Relaxed point defects in Be2N6Mg3Mo2 (P-3m1)

Each is one defect in a periodic cell, named by the atoms that it adds and removes. Nearby atoms may have rearranged, and its site needn't be the most stable one. Unless it was free, the lattice is the bulk crystal's, which may come from another functional.

Mo in place of one N atom (Be18Mg27Mo19N53, charge -3), loosely relaxed in r2SCAN:
117
Lattice="8.7523 0 0 4.3761 7.5797 0 0 0 15.586" pbc="T T T"
Be 4.399 0.86 0.646
Be 2.943 3.383 0.646
Be 5.847 3.378 0.644
Be 8.771 3.378 0.643
Be 7.31 5.909 0.644
Be 10.247 5.918 0.63
Be 1.473 0.852 0.661
Be 7.315 0.853 0.657
Be 4.395 5.911 0.657
N 2.939 1.697 1.088
N 5.848 1.694 1.098
N 8.761 1.695 1.092
N 4.391 4.217 1.098
N 7.303 4.216 1.079
N 10.237 4.224 1.078
N 5.849 6.739 1.092
N 11.687 6.748 1.098
N 8.776 6.753 1.078
Mg 2.953 0.025 2.529
Mg 5.857 0.019 2.549
Mg 1.498 2.546 2.529
Mg 7.308 2.558 2.521
Mg 2.945 5.064 2.549
Mg 5.869 5.051 2.522
Mg 8.835 5.102 2.463
Mg 0.027 0.017 2.582
Mg 4.389 2.534 2.564
N 1.523 0.881 3.734
N 8.822 3.525 3.692
N 7.462 5.879 3.693
N 4.414 0.853 3.83
N 7.273 0.855 3.811
N 2.946 3.398 3.829
N 5.842 3.375 3.817
N 4.376 5.875 3.812
N 10.273 5.932 3.827
Mo 8.648 1.938 4.951
Mo 6.002 6.519 4.953
Mo 2.922 1.686 5.134
Mo 5.854 1.694 5.135
Mo 4.391 4.221 5.134
Mo 7.358 4.246 5.072
Mo 10.235 4.248 5.121
Mo 8.795 6.74 5.12
Mo 11.662 6.734 5.19
Mo 0.808 0.468 6.299
N 4.384 0.849 6.448
N 2.928 3.375 6.449
N 5.854 3.382 6.431
N 8.75 3.459 6.402
N 7.37 5.848 6.402
N 7.288 0.799 6.534
N 4.338 5.917 6.529
N 10.212 5.896 6.464
Mg 4.374 2.526 7.739
Mg 7.316 2.52 7.726
Mg 5.839 5.079 7.726
Mg 2.941 0.007 7.767
Mg 1.476 2.544 7.768
Mg 11.646 5.022 7.763
Mg 8.75 5.053 7.765
Mg 10.169 7.576 7.763
Mg 12.963 7.488 8.256
N 2.907 1.679 9.182
N 5.819 1.679 9.166
N 8.716 1.701 9.219
N 4.363 4.201 9.165
N 7.274 4.201 9.15
N 10.188 4.196 9.161
N 5.83 6.702 9.218
N 8.728 6.726 9.161
N 11.552 6.67 9.23
Mo 5.818 3.361 10.441
Mo 1.446 0.837 10.486
Mo 4.359 0.84 10.456
Mo 7.253 0.842 10.498
Mo 2.905 3.357 10.456
Mo 8.735 3.357 10.461
Mo 4.355 5.863 10.497
Mo 7.273 5.89 10.461
Mo 10.167 5.868 10.478
N 7.279 4.204 11.747
N 2.911 1.681 11.758
N 5.81 1.689 11.755
N 8.729 1.681 11.777
N 4.366 4.189 11.755
N 10.195 4.196 11.758
N 5.819 6.721 11.777
N 8.732 6.733 11.756
N 11.641 6.723 11.776
Mg 2.916 0.002 13.066
Mg 5.831 0.002 13.066
Mg 8.752 0.002 13.073
Mg 4.375 2.528 13.066
Mg 7.293 2.534 13.067
Mg 10.21 2.528 13.066
Mg 5.839 5.052 13.067
Mg 8.751 5.054 13.064
Mg 11.667 5.052 13.066
N 1.472 0.853 14.449
N 4.391 0.854 14.44
N 7.305 0.853 14.446
N 2.933 3.379 14.44
N 5.846 3.378 14.441
N 8.766 3.38 14.443
N 4.389 5.904 14.446
N 7.308 5.906 14.443
N 10.228 5.907 14.44
Be 2.926 1.69 14.933
Be 5.846 1.689 14.931
Be 8.761 1.69 14.934
Be 4.385 4.22 14.931
Be 7.301 4.216 14.932
Be 10.224 4.218 14.929
Be 5.843 6.743 14.934
Be 8.764 6.746 14.929
Be 11.685 6.747 14.929

Mo in place of one N atom (Be18Mg27Mo19N53, charge +2, atomic moments summing to 0.9 μB), loosely relaxed in r2SCAN:
117
Lattice="8.7523 0 0 4.3761 7.5797 0 0 0 15.586" pbc="T T T"
Mo 8.754 0.323 0.286
Be 8.752 3.389 0.601
Be 1.923 0.775 0.74
Be 6.832 0.786 0.733
Be 4.377 0.853 0.677
Be 2.925 3.396 0.677
Be 5.833 3.396 0.674
Be 4.39 5.757 0.732
Be 7.349 5.862 0.684
Be 10.155 5.867 0.68
N 7.305 4.178 1.115
N 10.195 4.177 1.121
N 8.748 6.735 1.139
N 3.022 1.747 1.167
N 5.722 1.747 1.165
N 4.375 4.207 1.152
N 5.945 6.697 1.194
N 11.559 6.699 1.195
Mg 1.466 2.478 2.546
Mg 7.283 2.48 2.55
Mg 4.374 2.526 2.593
Mg 5.861 5.016 2.608
Mg 8.753 4.991 2.578
Mg 11.641 5.018 2.603
Mg 7.342 7.526 2.667
Mg 10.163 7.527 2.664
Mg 4.374 7.542 2.797
N 1.484 0.825 3.916
N 4.379 0.831 3.915
N 7.272 0.827 3.917
N 2.915 3.346 3.896
N 5.842 3.345 3.895
N 8.754 3.329 3.883
N 4.379 5.852 3.908
N 7.307 5.859 3.908
N 10.203 5.862 3.909
Mo 2.918 1.667 5.196
Mo 5.834 1.67 5.197
Mo 8.753 1.666 5.194
Mo 4.378 4.188 5.188
Mo 7.293 4.182 5.185
Mo 10.21 4.182 5.184
Mo 5.841 6.709 5.202
Mo 8.751 6.713 5.201
Mo 11.665 6.709 5.202
N 1.461 0.827 6.477
N 4.379 0.83 6.477
N 7.295 0.827 6.477
N 2.92 3.355 6.469
N 5.837 3.355 6.471
N 8.754 3.352 6.467
N 4.379 5.878 6.477
N 7.298 5.874 6.476
N 10.21 5.875 6.475
Mg 1.459 2.522 7.798
Mg 4.376 2.523 7.799
Mg 7.294 2.522 7.799
Mg 2.917 5.048 7.798
Mg 5.835 5.048 7.799
Mg 8.753 5.046 7.799
Mg 4.376 7.576 7.803
Mg 7.294 7.576 7.8
Mg 10.211 7.576 7.801
N 2.914 1.691 9.127
N 5.833 1.691 9.128
N 8.751 1.692 9.132
N 4.374 4.22 9.127
N 7.291 4.217 9.125
N 10.21 4.217 9.125
N 5.834 6.744 9.13
N 8.751 6.745 9.126
N 11.668 6.744 9.132
Mo 1.46 0.854 10.411
Mo 4.375 0.856 10.405
Mo 7.293 0.855 10.411
Mo 2.921 3.382 10.403
Mo 5.831 3.384 10.403
Mo 8.753 3.387 10.408
Mo 4.378 5.91 10.41
Mo 7.297 5.91 10.407
Mo 10.206 5.909 10.408
N 2.922 1.699 11.692
N 5.825 1.699 11.692
N 8.75 1.707 11.706
N 4.374 4.234 11.701
N 7.291 4.234 11.686
N 10.211 4.233 11.687
N 5.838 6.748 11.703
N 11.664 6.748 11.703
N 8.75 6.754 11.693
Mg 8.754 0.02 12.947
Mg 1.504 2.583 12.946
Mg 7.248 2.584 12.942
Mg 2.942 0.03 12.989
Mg 5.813 0.029 12.99
Mg 4.376 2.564 12.977
Mg 5.849 5.064 12.981
Mg 8.753 5.09 12.998
Mg 11.657 5.064 12.983
N 1.524 0.897 14.418
N 4.378 0.878 14.432
N 7.233 0.9 14.42
N 2.936 3.421 14.432
N 5.823 3.422 14.432
N 8.756 3.481 14.378
N 7.322 5.904 14.43
N 10.191 5.904 14.432
N 4.381 5.985 14.514
Be 8.745 1.945 14.653
Be 5.957 6.681 14.842
Be 11.55 6.681 14.844
Be 2.975 1.772 14.862
Be 5.765 1.774 14.859
Be 4.374 4.21 14.911
Be 7.278 4.235 14.894
Be 10.222 4.234 14.895
Be 8.748 6.76 14.907

Mo in place of one N atom (Be18Mg27Mo19N53, charge -2, atomic moments summing to 0.8 μB), loosely relaxed in r2SCAN:
117
Lattice="8.7523 0 0 4.3761 7.5797 0 0 0 15.586" pbc="T T T"
Be 4.398 0.859 0.644
Be 2.941 3.383 0.644
Be 5.847 3.378 0.643
Be 8.769 3.378 0.643
Be 7.309 5.908 0.643
Be 10.244 5.916 0.631
Be 1.473 0.852 0.657
Be 7.314 0.853 0.654
Be 4.394 5.911 0.654
N 2.938 1.696 1.091
N 5.847 1.693 1.101
N 8.761 1.694 1.096
N 4.39 4.217 1.101
N 7.302 4.216 1.083
N 10.235 4.223 1.084
N 5.848 6.74 1.096
N 11.686 6.747 1.1
N 8.775 6.752 1.084
Mg 2.953 0.025 2.525
Mg 5.859 0.019 2.54
Mg 1.498 2.546 2.524
Mg 7.309 2.555 2.516
Mg 2.946 5.066 2.54
Mg 5.867 5.054 2.516
Mg 8.828 5.097 2.466
Mg 0.03 0.018 2.566
Mg 4.387 2.533 2.553
N 8.816 3.516 3.71
N 7.453 5.877 3.709
N 1.524 0.882 3.751
N 4.419 0.853 3.836
N 7.281 0.851 3.822
N 2.948 3.401 3.835
N 5.841 3.375 3.822
N 4.376 5.883 3.822
N 10.277 5.934 3.838
Mo 8.669 1.918 4.969
Mo 5.995 6.547 4.969
Mo 2.928 1.69 5.138
Mo 5.853 1.699 5.134
Mo 4.396 4.218 5.134
Mo 7.346 4.24 5.079
Mo 10.238 4.248 5.125
Mo 8.796 6.742 5.124
Mo 11.673 6.741 5.185
Mo 0.822 0.473 6.365
N 4.394 0.854 6.449
N 2.937 3.381 6.449
N 5.857 3.384 6.426
N 8.751 3.461 6.401
N 7.372 5.849 6.401
N 7.298 0.808 6.527
N 4.35 5.921 6.523
N 10.222 5.902 6.458
Mg 4.378 2.528 7.745
Mg 7.315 2.525 7.732
Mg 5.843 5.075 7.732
Mg 2.974 -0.001 7.772
Mg 5.797 0.002 7.764
Mg 10.238 2.576 7.772
Mg 2.899 5.022 7.764
Mg 8.754 5.054 7.763
Mg 12.932 7.471 8.27
N 7.274 4.201 9.148
N 2.906 1.679 9.178
N 5.817 1.678 9.163
N 8.717 1.696 9.205
N 4.36 4.2 9.163
N 10.186 4.198 9.162
N 5.827 6.705 9.204
N 8.729 6.723 9.162
N 11.539 6.663 9.237
Mo 4.357 0.841 10.45
Mo 2.905 3.356 10.45
Mo 5.816 3.36 10.437
Mo 1.447 0.838 10.472
Mo 7.25 0.841 10.492
Mo 8.729 3.358 10.452
Mo 4.352 5.862 10.491
Mo 7.271 5.884 10.452
Mo 10.164 5.869 10.475
N 2.907 1.679 11.747
N 5.808 1.686 11.748
N 4.363 4.189 11.747
N 7.276 4.202 11.736
N 10.188 4.193 11.746
N 8.724 6.729 11.746
N 8.73 1.68 11.76
N 5.818 6.723 11.759
N 11.638 6.721 11.769
Mg 2.915 0.001 13.068
Mg 5.829 0.001 13.071
Mg 8.751 0.001 13.073
Mg 4.374 2.527 13.069
Mg 7.293 2.533 13.069
Mg 10.209 2.527 13.068
Mg 5.838 5.052 13.068
Mg 8.748 5.053 13.068
Mg 11.665 5.051 13.07
N 1.471 0.852 14.446
N 4.39 0.853 14.439
N 7.305 0.852 14.444
N 2.931 3.379 14.439
N 5.845 3.377 14.44
N 8.765 3.379 14.441
N 4.388 5.904 14.444
N 7.306 5.905 14.441
N 10.226 5.906 14.44
Be 2.926 1.69 14.932
Be 5.845 1.689 14.93
Be 8.76 1.689 14.933
Be 4.385 4.219 14.93
Be 7.3 4.215 14.932
Be 10.222 4.217 14.929
Be 5.842 6.742 14.933
Be 8.762 6.745 14.929
Be 11.684 6.746 14.928

Mo in place of one Mg atom (Be18Mg26Mo19N54, charge +2, atomic moments summing to 1.8 μB), loosely relaxed in r2SCAN:
117
Lattice="8.7523 0 0 4.3761 7.5797 0 0 0 15.586" pbc="T T T"
Be 4.376 0.848 0.641
Be 1.49 0.861 0.633
Be 7.258 0.86 0.626
Be 2.922 3.367 0.641
Be 5.831 3.366 0.639
Be 8.755 3.4 0.64
Be 4.374 5.856 0.625
Be 7.319 5.885 0.641
Be 10.186 5.882 0.639
N 2.91 1.679 1.136
N 5.831 1.68 1.133
N 8.744 1.661 1.148
N 4.371 4.207 1.132
N 7.289 4.207 1.136
N 10.206 4.205 1.136
N 5.812 6.738 1.146
N 8.746 6.735 1.136
N 11.674 6.738 1.136
Mg 2.944 0.001 2.534
Mg 1.472 2.549 2.534
Mg 4.374 2.525 2.524
Mg 7.276 2.555 2.53
Mg 5.852 5.023 2.529
Mg 11.652 5.026 2.527
Mg 8.752 5.053 2.541
Mg 10.18 7.578 2.527
Mo 13.118 7.572 2.528
N 4.383 0.848 3.882
N 1.468 0.85 3.888
N 7.301 0.857 3.878
N 2.924 3.373 3.882
N 5.839 3.373 3.881
N 8.756 3.369 3.881
N 4.39 5.896 3.878
N 7.296 5.9 3.88
N 10.219 5.901 3.879
Mo 2.925 1.688 5.17
Mo 5.831 1.692 5.168
Mo 8.758 1.696 5.188
Mo 4.379 4.202 5.167
Mo 7.298 4.214 5.17
Mo 10.209 4.214 5.168
Mo 5.849 6.737 5.186
Mo 8.754 6.734 5.168
Mo 11.666 6.737 5.176
N 4.385 0.848 6.445
N 2.926 3.374 6.445
N 5.836 3.372 6.446
N 10.216 5.9 6.449
N 1.47 0.85 6.457
N 7.295 0.849 6.452
N 8.758 3.375 6.454
N 4.382 5.895 6.45
N 7.301 5.898 6.454
Mg 0.002 0.001 7.811
Mg 2.92 0.002 7.814
Mg 5.838 0.002 7.811
Mg 1.461 2.528 7.814
Mg 4.378 2.528 7.811
Mg 7.295 2.528 7.812
Mg 2.92 5.056 7.811
Mg 5.836 5.056 7.813
Mg 8.754 5.055 7.815
N 2.917 1.683 9.136
N 5.834 1.684 9.136
N 8.75 1.683 9.137
N 4.374 4.209 9.136
N 7.291 4.209 9.138
N 10.211 4.209 9.137
N 5.834 6.737 9.138
N 8.752 6.738 9.138
N 11.667 6.736 9.137
Mo 1.46 0.847 10.422
Mo 4.379 0.848 10.421
Mo 7.295 0.843 10.422
Mo 2.92 3.369 10.421
Mo 5.835 3.37 10.421
Mo 8.755 3.371 10.421
Mo 4.378 5.897 10.42
Mo 7.296 5.897 10.421
Mo 10.212 5.894 10.421
N 2.915 1.682 11.71
N 5.834 1.683 11.709
N 8.75 1.684 11.711
N 4.374 4.21 11.708
N 7.293 4.21 11.711
N 10.208 4.209 11.711
N 5.834 6.737 11.71
N 8.751 6.736 11.71
N 11.666 6.735 11.709
Mg -0.001 0 13.022
Mg 2.922 0.002 13.034
Mg 5.832 0.003 13.033
Mg 1.463 2.53 13.034
Mg 4.377 2.527 13.031
Mg 7.29 2.53 13.033
Mg 2.918 5.05 13.033
Mg 5.836 5.05 13.032
Mg 8.753 5.055 13.04
N 1.457 0.843 14.462
N 4.377 0.846 14.452
N 7.296 0.845 14.454
N 2.92 3.369 14.452
N 5.836 3.371 14.451
N 8.755 3.364 14.468
N 4.378 5.898 14.453
N 7.29 5.901 14.468
N 10.217 5.9 14.466
Be 2.921 1.686 14.908
Be 5.821 1.687 14.905
Be 8.746 1.675 14.889
Be 4.372 4.196 14.905
Be 7.282 4.204 14.914
Be 10.216 4.203 14.915
Be 5.823 6.736 14.891
Be 8.748 6.744 14.915
Be 11.672 6.738 14.892

Mo in place of one Mg atom (Be18Mg26Mo19N54, charge +1, atomic moments summing to 2.7 μB), loosely relaxed in r2SCAN:
117
Lattice="8.7523 0 0 4.3761 7.5797 0 0 0 15.586" pbc="T T T"
Be 4.379 0.847 0.646
Be 1.49 0.862 0.624
Be 7.267 0.863 0.623
Be 2.922 3.37 0.646
Be 5.836 3.37 0.646
Be 8.755 3.394 0.644
Be 4.379 5.863 0.623
Be 7.316 5.886 0.644
Be 10.194 5.886 0.643
N 2.914 1.682 1.132
N 5.833 1.682 1.131
N 8.75 1.682 1.111
N 4.373 4.209 1.131
N 7.291 4.209 1.133
N 10.208 4.208 1.133
N 5.832 6.736 1.112
N 8.749 6.736 1.133
N 11.666 6.735 1.114
Mg 1.468 2.543 2.537
Mg 4.374 2.525 2.534
Mg 7.281 2.543 2.537
Mg 5.844 5.034 2.537
Mg 11.657 5.034 2.537
Mg 8.751 5.052 2.545
Mg 7.313 7.579 2.537
Mg 10.188 7.578 2.537
Mo 13.124 7.577 2.514
N 1.467 0.848 3.894
N 4.378 0.849 3.882
N 7.289 0.847 3.893
N 2.923 3.369 3.882
N 5.833 3.369 3.881
N 8.753 3.365 3.876
N 4.378 5.891 3.893
N 7.291 5.899 3.877
N 10.217 5.899 3.877
Mo 2.918 1.685 5.17
Mo 5.834 1.686 5.169
Mo 8.752 1.691 5.182
Mo 4.377 4.209 5.169
Mo 7.294 4.21 5.168
Mo 10.209 4.21 5.168
Mo 5.841 6.734 5.183
Mo 8.752 6.736 5.168
Mo 11.664 6.734 5.183
N 1.464 0.846 6.464
N 4.378 0.847 6.455
N 7.293 0.846 6.464
N 2.923 3.369 6.455
N 5.832 3.368 6.455
N 8.754 3.37 6.457
N 4.379 5.894 6.464
N 7.295 5.897 6.457
N 10.212 5.897 6.457
Mg 0 0 7.809
Mg 2.919 0.001 7.807
Mg 5.834 0.001 7.806
Mg 1.46 2.527 7.807
Mg 4.376 2.526 7.806
Mg 7.293 2.527 7.807
Mg 2.918 5.052 7.806
Mg 5.834 5.052 7.807
Mg 8.752 5.053 7.804
N 2.917 1.683 9.135
N 5.832 1.683 9.135
N 8.751 1.683 9.136
N 4.374 4.208 9.135
N 7.292 4.21 9.134
N 10.209 4.21 9.135
N 5.834 6.736 9.135
N 8.751 6.735 9.134
N 11.667 6.736 9.135
Mo 1.462 0.843 10.423
Mo 4.377 0.842 10.423
Mo 7.292 0.844 10.423
Mo 2.918 3.37 10.423
Mo 5.836 3.37 10.423
Mo 8.753 3.37 10.423
Mo 4.376 5.895 10.423
Mo 7.294 5.897 10.423
Mo 10.212 5.897 10.423
N 2.917 1.684 11.711
N 5.833 1.684 11.711
N 8.751 1.684 11.711
N 4.375 4.209 11.711
N 7.293 4.211 11.713
N 10.209 4.211 11.713
N 5.834 6.736 11.712
N 8.751 6.735 11.713
N 11.668 6.736 11.712
Mg 0.002 0.002 13.026
Mg 2.923 0.003 13.035
Mg 5.834 0.003 13.035
Mg 1.464 2.531 13.035
Mg 4.379 2.529 13.033
Mg 7.294 2.531 13.035
Mg 2.92 5.052 13.035
Mg 5.838 5.052 13.035
Mg 8.755 5.055 13.042
N 1.465 0.848 14.445
N 7.296 0.847 14.445
N 4.381 5.898 14.445
N 4.38 0.848 14.451
N 2.923 3.372 14.451
N 5.838 3.372 14.451
N 8.757 3.371 14.459
N 7.296 5.901 14.459
N 10.217 5.9 14.46
Be 2.924 1.688 14.908
Be 5.825 1.688 14.908
Be 8.751 1.68 14.896
Be 4.375 4.199 14.908
Be 7.287 4.207 14.917
Be 10.215 4.206 14.917
Be 5.83 6.739 14.896
Be 8.75 6.743 14.918
Be 11.672 6.739 14.897

Mo in place of one Be atom (Be17Mg27Mo19N54, charge +2, atomic moments summing to 1.7 μB), loosely relaxed in r2SCAN:
117
Lattice="8.7523 0 0 4.3761 7.5797 0 0 0 15.586" pbc="T T T"
Be 7.229 0.828 0.65
Be 4.334 5.844 0.649
Be 4.45 0.829 0.651
Be 2.946 3.437 0.653
Be 5.84 3.372 0.654
Be 8.723 3.433 0.658
Be 7.336 5.837 0.654
Be 10.213 5.897 0.659
Mo 1.472 0.858 0.76
N 5.835 1.685 1.132
N 4.378 4.209 1.132
N 7.292 4.208 1.131
N 10.207 4.192 1.143
N 8.738 6.739 1.142
N 11.67 6.735 1.14
N 3.088 1.778 1.187
N 8.585 1.766 1.18
N 5.826 6.552 1.163
Mg 4.417 2.548 2.592
Mg 7.255 2.546 2.59
Mg 5.833 5.011 2.586
Mg 2.917 5.054 2.572
Mg 8.752 5.052 2.573
Mg 10.212 7.578 2.57
Mg 10.211 2.655 2.695
Mg 7.405 7.518 2.691
Mg 13.021 7.519 2.683
N 1.464 0.847 3.823
N 4.404 0.849 3.904
N 7.273 0.85 3.902
N 2.938 3.387 3.903
N 5.838 3.373 3.907
N 8.736 3.386 3.903
N 4.377 5.875 3.901
N 7.299 5.874 3.9
N 10.215 5.9 3.895
Mo 2.929 1.688 5.177
Mo 5.838 1.684 5.191
Mo 8.747 1.683 5.174
Mo 4.372 4.213 5.192
Mo 7.297 4.214 5.193
Mo 10.21 4.218 5.195
Mo 5.836 6.739 5.17
Mo 8.752 6.729 5.196
Mo 11.674 6.734 5.195
N 1.463 0.847 6.443
N 4.38 0.842 6.466
N 7.299 0.845 6.467
N 2.918 3.369 6.467
N 5.838 3.372 6.47
N 8.755 3.366 6.465
N 4.386 5.9 6.467
N 7.29 5.9 6.467
N 10.216 5.9 6.47
Mg 0.003 0.002 7.799
Mg 2.917 0.002 7.799
Mg 5.837 0.001 7.808
Mg 1.459 2.525 7.801
Mg 4.376 2.525 7.802
Mg 7.295 2.526 7.804
Mg 2.921 5.053 7.805
Mg 5.836 5.053 7.806
Mg 8.753 5.053 7.803
N 2.916 1.681 9.129
N 5.832 1.684 9.128
N 8.752 1.68 9.13
N 4.374 4.206 9.127
N 7.296 4.21 9.126
N 10.209 4.21 9.129
N 5.833 6.739 9.129
N 8.75 6.733 9.129
N 11.671 6.735 9.13
Mo 1.463 0.845 10.414
Mo 4.38 0.838 10.408
Mo 7.289 0.839 10.41
Mo 2.916 3.37 10.408
Mo 5.841 3.374 10.403
Mo 8.753 3.369 10.408
Mo 4.378 5.891 10.408
Mo 7.292 5.893 10.408
Mo 10.213 5.897 10.412
N 2.921 1.684 11.705
N 5.833 1.68 11.696
N 8.748 1.683 11.704
N 4.372 4.209 11.697
N 7.298 4.211 11.698
N 10.209 4.215 11.702
N 5.833 6.733 11.704
N 8.755 6.731 11.702
N 11.665 6.731 11.702
Mg 4.402 2.541 12.975
Mg 7.274 2.539 12.975
Mg 10.213 2.554 12.976
Mg 5.837 5.03 12.977
Mg 2.918 5.053 13.016
Mg 8.757 5.055 13.017
Mg 7.318 7.564 12.978
Mg 10.213 7.578 13.015
Mg 13.108 7.565 12.98
N 1.465 0.843 14.352
N 4.393 0.846 14.44
N 7.286 0.845 14.439
N 2.929 3.379 14.441
N 5.84 3.372 14.435
N 8.75 3.378 14.444
N 4.374 5.886 14.439
N 7.303 5.887 14.442
N 10.214 5.895 14.461
Be 3.036 1.75 14.798
Be 8.633 1.75 14.808
Be 5.834 6.599 14.818
Be 5.834 1.703 14.893
Be 4.393 4.198 14.893
Be 7.276 4.198 14.894
Be 10.207 4.208 14.908
Be 8.751 6.73 14.907
Be 11.664 6.731 14.906

Mo in place of one Be atom (Be17Mg27Mo19N54, charge +3, atomic moments summing to 0.9 μB), loosely relaxed in r2SCAN:
117
Lattice="8.7523 0 0 4.3761 7.5797 0 0 0 15.586" pbc="T T T"
Be 4.478 0.8 0.642
Be 7.212 0.801 0.643
Be 2.94 3.473 0.648
Be 4.31 5.846 0.65
Mo 1.486 0.88 0.739
Be 5.84 3.371 0.653
Be 8.733 3.464 0.656
Be 7.363 5.837 0.656
Be 10.212 5.893 0.664
N 5.838 1.683 1.129
N 3.07 1.753 1.136
N 4.38 4.212 1.131
N 7.29 4.209 1.134
N 10.207 4.185 1.145
N 8.738 6.736 1.144
N 11.664 6.729 1.141
N 8.613 1.711 1.181
N 5.804 6.617 1.192
Mg 4.422 2.55 2.598
Mg 7.251 2.544 2.603
Mg 5.832 5.009 2.605
Mg 8.752 5.052 2.596
Mg 11.667 5.052 2.592
Mg 10.21 7.573 2.591
Mg 10.199 2.661 2.728
Mg 7.401 7.496 2.722
Mg 13.014 7.506 2.717
N 1.463 0.844 3.819
N 4.398 0.854 3.896
N 7.273 0.853 3.902
N 2.942 3.381 3.897
N 5.836 3.368 3.908
N 8.727 3.385 3.905
N 4.375 5.869 3.905
N 7.298 5.865 3.906
N 10.212 5.894 3.897
Mo 2.919 1.685 5.175
Mo 5.834 1.681 5.193
Mo 8.749 1.686 5.177
Mo 4.376 4.209 5.195
Mo 7.289 4.208 5.197
Mo 10.211 4.214 5.195
Mo 5.835 6.729 5.177
Mo 8.758 6.733 5.195
Mo 11.662 6.732 5.196
N 1.461 0.842 6.444
N 4.374 0.843 6.465
N 7.299 0.843 6.466
N 2.919 3.366 6.466
N 5.835 3.367 6.473
N 8.753 3.366 6.468
N 4.38 5.898 6.467
N 7.293 5.898 6.468
N 10.212 5.894 6.473
Mg 0.002 0 7.803
Mg 2.916 0 7.803
Mg 5.835 0 7.806
Mg 1.459 2.523 7.802
Mg 4.375 2.524 7.807
Mg 7.295 2.524 7.806
Mg 2.919 5.051 7.808
Mg 5.835 5.054 7.806
Mg 8.751 5.051 7.809
N 2.913 1.681 9.132
N 5.834 1.68 9.128
N 8.754 1.682 9.132
N 4.374 4.21 9.128
N 7.293 4.209 9.129
N 10.21 4.207 9.13
N 5.834 6.738 9.133
N 8.752 6.737 9.13
N 11.668 6.736 9.129
Mo 1.459 0.842 10.416
Mo 4.377 0.843 10.41
Mo 7.298 0.841 10.41
Mo 2.92 3.371 10.41
Mo 5.835 3.367 10.402
Mo 8.755 3.371 10.41
Mo 4.375 5.898 10.409
Mo 7.299 5.897 10.41
Mo 10.212 5.893 10.411
N 2.917 1.683 11.713
N 5.836 1.676 11.692
N 8.752 1.684 11.713
N 4.372 4.215 11.693
N 7.297 4.213 11.696
N 10.21 4.217 11.701
N 5.835 6.736 11.712
N 8.759 6.731 11.701
N 11.66 6.731 11.7
Mg 4.414 2.548 12.942
Mg 7.268 2.544 12.95
Mg 10.214 2.568 12.958
Mg 5.837 5.029 12.957
Mg 8.757 5.056 13
Mg 11.67 5.056 12.999
Mg 7.33 7.56 12.959
Mg 10.214 7.577 12.998
Mg 13.096 7.559 12.957
N 4.402 0.845 14.437
N 7.289 0.843 14.437
N 1.476 0.864 14.401
N 2.936 3.388 14.443
N 5.842 3.374 14.431
N 4.378 5.896 14.444
N 8.748 3.378 14.457
N 7.298 5.893 14.458
N 10.212 5.893 14.46
Be 3.092 1.783 14.778
Be 8.601 1.769 14.792
Be 5.834 6.577 14.813
Be 5.84 1.711 14.879
Be 4.404 4.203 14.882
Be 7.269 4.199 14.887
Be 10.207 4.215 14.897
Be 8.757 6.724 14.897
Be 11.659 6.725 14.895
